Relaxed structures: P-3m1 CaMg2Sb2(0001) on F-43m InP(110)

5 cells of CaMg2Sb2(0001) on 4 of InP(110), with [1-100] along [1-10]; the film is strained by +3.3% and +1.2% in the plane and −1.3% along its normal. The learned potential PET-MAD placed the film on the substrate, for up to three pairs of terminations. DFT then relaxed up to 6 Å on each side of the interface, with the rest of the substrate held and the rest of the film rigid, and the same atoms of each slab alone.

The interface (15 Ca, 44 In, 30 Mg, 44 P and 30 Sb atoms), relaxed in r2SCAN+rVV10:
163
Lattice="-8.3241 0 0 -4.162 -11.772 0 0 0 57.6" pbc="T T F"
P -10.407 -7.537 7.203
P -6.245 -7.537 7.203
P -6.245 -1.651 7.203
P -2.083 -1.651 7.203
In -8.327 -6.304 7.864
In -4.165 -6.304 7.864
In -8.327 -0.418 7.864
In -4.165 -0.418 7.864
In -10.403 -8.842 9.423
In -6.241 -8.842 9.423
In -6.24 -2.956 9.423
In -2.079 -2.956 9.423
P -8.322 -10.306 9.523
P -4.16 -10.306 9.523
P -8.322 -4.42 9.523
P -4.16 -4.42 9.523
P -10.404 -7.389 11.557
P -6.242 -7.389 11.557
In -8.322 -5.907 11.617
In -4.16 -5.907 11.617
P -6.242 -1.503 11.557
P -2.08 -1.503 11.557
In -8.322 -0.021 11.617
In -4.16 -0.021 11.617
P -8.324 -10.3 13.663
P -4.162 -10.3 13.663
In -10.405 -8.829 13.663
In -6.243 -8.829 13.663
P -8.324 -4.415 13.663
P -4.162 -4.415 13.663
In -6.243 -2.943 13.663
In -2.081 -2.943 13.663
P -10.405 -7.358 15.744
P -6.243 -7.358 15.744
In -8.324 -5.886 15.744
In -4.162 -5.886 15.744
P -6.243 -1.472 15.744
P -2.081 -1.472 15.744
In -4.162 0 15.744
In 0 0 15.744
P -8.324 -10.3 17.825
P -4.162 -10.3 17.825
In -10.405 -8.829 17.825
In -6.243 -8.829 17.825
P -8.324 -4.415 17.825
P -4.162 -4.415 17.825
In -6.243 -2.943 17.825
In -2.081 -2.943 17.825
P -10.405 -7.358 19.906
P -6.243 -7.358 19.906
In -8.324 -5.886 19.906
In -4.162 -5.886 19.906
P -6.243 -1.472 19.906
P -2.081 -1.472 19.906
In -4.162 0 19.906
In 0 0 19.906
P -8.324 -10.3 21.987
P -4.162 -10.3 21.987
In -10.405 -8.829 21.987
In -6.243 -8.829 21.987
P -8.324 -4.415 21.987
P -4.162 -4.415 21.987
In -6.243 -2.943 21.987
In -2.081 -2.943 21.987
P -2.098 -1.45 24.041
In -8.324 -0.032 24.017
In -8.341 -11.75 24.098
P -10.4 -7.363 24.05
P -6.252 -7.339 24.057
In -8.338 -5.863 24.108
In -4.152 -5.891 24.074
P -6.242 -1.487 24.068
P -4.194 -10.301 26.078
In -10.428 -8.837 26.122
In -6.246 -8.795 26.144
P -4.124 -4.387 26.143
In -6.259 -3.029 26.106
In -2.082 -2.881 26.128
P -8.313 -10.284 26.203
P -8.38 -4.426 26.241
In -8.315 -0.304 27.829
P -10.515 -7.478 28.209
P -6.22 -7.353 28.194
In -8.398 -6.106 28.239
In -4.169 -5.829 28.239
P -6.206 -1.552 28.152
In -4.165 -0.054 28.246
P -2.082 -1.613 28.383
Mg -1.684 -3.621 30.233
Mg -10.103 -8.71 30.395
Mg -5.955 -6.934 30.645
Mg -5.974 -2.039 30.577
Mg -5.769 -11.461 30.704
Sb -4.368 -4.423 30.933
Sb -8.606 -11.21 31.103
Sb -8.668 -6.263 31.255
Sb -4.413 -9.115 31.46
Sb -8.535 -1.865 31.779
Ca -3.056 -6.586 33.088
Ca -11.318 -11.276 33.221
Ca -7.171 -9.012 33.172
Ca -7.208 -4.273 33.217
Ca -3.007 -1.931 33.226
Sb -5.82 -11.323 35.016
Sb -9.938 -8.949 34.963
Sb -5.8 -6.618 34.959
Sb -1.658 -4.282 35.006
Sb -5.763 -1.913 34.971
Mg -8.558 -11.326 35.878
Mg -4.396 -8.972 35.878
Mg -8.558 -6.617 35.878
Mg -4.396 -4.263 35.878
Mg -8.558 -1.908 35.878
Mg -5.798 -11.327 37.881
Mg -9.96 -8.972 37.881
Mg -5.798 -6.618 37.881
Mg -1.636 -4.264 37.881
Mg -5.798 -1.909 37.881
Sb -8.561 -11.326 38.772
Sb -4.399 -8.972 38.772
Sb -8.561 -6.617 38.772
Sb -4.399 -4.263 38.772
Sb -8.561 -1.909 38.772
Ca -11.341 -11.327 40.599
Ca -7.179 -8.973 40.599
Ca -3.017 -6.618 40.599
Ca -7.179 -4.264 40.599
Ca -3.017 -1.91 40.599
Sb -5.797 -11.325 42.425
Sb -9.959 -8.971 42.425
Sb -5.797 -6.617 42.425
Sb -1.635 -4.262 42.425
Sb -5.797 -1.908 42.425
Mg -8.558 -11.326 43.316
Mg -4.396 -8.972 43.316
Mg -8.558 -6.617 43.316
Mg -4.396 -4.263 43.316
Mg -8.558 -1.908 43.316
Mg -5.798 -11.327 45.319
Mg -9.96 -8.972 45.319
Mg -5.798 -6.618 45.319
Mg -1.636 -4.264 45.319
Mg -5.798 -1.909 45.319
Sb -8.561 -11.326 46.21
Sb -4.399 -8.972 46.21
Sb -8.561 -6.617 46.21
Sb -4.399 -4.263 46.21
Sb -8.561 -1.909 46.21
Ca -11.334 -11.328 47.991
Ca -7.172 -8.974 47.991
Ca -3.01 -6.619 47.991
Ca -7.172 -4.265 47.991
Ca -3.01 -1.91 47.991
Sb -5.806 -11.328 49.915
Sb -9.968 -8.973 49.915
Sb -5.806 -6.619 49.915
Sb -1.644 -4.264 49.915
Sb -5.806 -1.91 49.915
Mg -8.568 -11.325 50.444
Mg -4.406 -8.971 50.444
Mg -8.568 -6.616 50.444
Mg -4.406 -4.262 50.444
Mg -8.568 -1.907 50.444

The strained slab of P-3m1 CaMg2Sb2(0001) alone (15 Ca, 30 Mg and 30 Sb atoms), relaxed in r2SCAN+rVV10:
75
Lattice="-8.3241 0 0 -4.162 -11.772 0 0 0 33.6" pbc="T T F"
Mg -5.802 -11.323 6.96
Mg -9.964 -8.967 6.96
Mg -5.803 -6.615 6.959
Mg -1.641 -4.26 6.961
Mg -5.804 -1.905 6.963
Sb -8.562 -11.323 7.482
Sb -4.399 -8.97 7.481
Sb -8.561 -6.614 7.482
Sb -4.399 -4.26 7.48
Sb -8.563 -1.906 7.488
Ca -11.354 -11.326 9.405
Ca -7.192 -8.972 9.403
Ca -3.031 -6.619 9.404
Ca -7.191 -4.264 9.404
Ca -3.028 -1.909 9.402
Sb -5.805 -11.327 11.187
Sb -9.966 -8.972 11.187
Sb -5.805 -6.618 11.187
Sb -1.643 -4.264 11.187
Sb -5.804 -1.91 11.187
Mg -8.565 -11.327 12.074
Mg -4.403 -8.973 12.074
Mg -8.565 -6.619 12.074
Mg -4.403 -4.264 12.074
Mg -8.565 -1.91 12.074
Mg -5.806 -11.328 14.078
Mg -9.967 -8.974 14.078
Mg -5.806 -6.62 14.078
Mg -1.643 -4.265 14.078
Mg -5.806 -1.911 14.078
Sb -8.568 -11.328 14.969
Sb -4.406 -8.973 14.969
Sb -8.568 -6.619 14.969
Sb -4.406 -4.264 14.969
Sb -8.568 -1.91 14.969
Ca -11.349 -11.329 16.796
Ca -7.186 -8.974 16.796
Ca -3.025 -6.62 16.796
Ca -7.186 -4.266 16.796
Ca -3.024 -1.911 16.796
Sb -5.804 -11.327 18.622
Sb -9.966 -8.973 18.622
Sb -5.804 -6.618 18.622
Sb -1.642 -4.264 18.622
Sb -5.804 -1.909 18.622
Mg -8.565 -11.327 19.513
Mg -4.403 -8.973 19.513
Mg -8.565 -6.619 19.513
Mg -4.403 -4.264 19.513
Mg -8.565 -1.91 19.513
Mg -5.806 -11.328 21.516
Mg -9.967 -8.974 21.516
Mg -5.806 -6.62 21.516
Mg -1.643 -4.265 21.516
Mg -5.806 -1.911 21.516
Sb -8.568 -11.328 22.407
Sb -4.406 -8.973 22.407
Sb -8.568 -6.619 22.407
Sb -4.406 -4.264 22.407
Sb -8.568 -1.91 22.407
Ca -11.341 -11.33 24.188
Ca -7.179 -8.975 24.188
Ca -3.017 -6.621 24.188
Ca -7.179 -4.266 24.188
Ca -3.017 -1.912 24.188
Sb -5.813 -11.329 26.112
Sb -9.975 -8.975 26.112
Sb -5.813 -6.62 26.112
Sb -1.651 -4.266 26.112
Sb -5.813 -1.912 26.112
Mg -8.575 -11.327 26.641
Mg -4.413 -8.972 26.641
Mg -8.575 -6.618 26.641
Mg -4.413 -4.263 26.641
Mg -8.575 -1.909 26.641
